Relaxed structures: bilayer SnI4O12

The layers stand free in vacuum.

One layer alone (4 I, 12 O and 1 Sn atoms), relaxed in r2SCAN+rVV10:
17
Lattice="5.0573 -0.0065 0 -4.9588 6.1791 0 0 0 30.24" pbc="T T F"
O -1.553 5.136 15.847
O -0.905 2.428 16.165
I -0.244 4.096 16.492
I 2.389 1.217 17.042
O 0.937 0.098 17.544
O 1.667 2.755 17.557
O -0.662 4.259 18.289
O 3.36 0.897 18.548
Sn -0.012 5.947 19.259
O -3.483 4.825 19.972
O 0.539 1.463 20.228
O -1.789 2.967 20.963
O -1.06 5.625 20.974
I -2.51 4.505 21.477
I 0.122 1.625 22.025
O 0.783 3.293 22.353
O 1.433 0.587 22.67
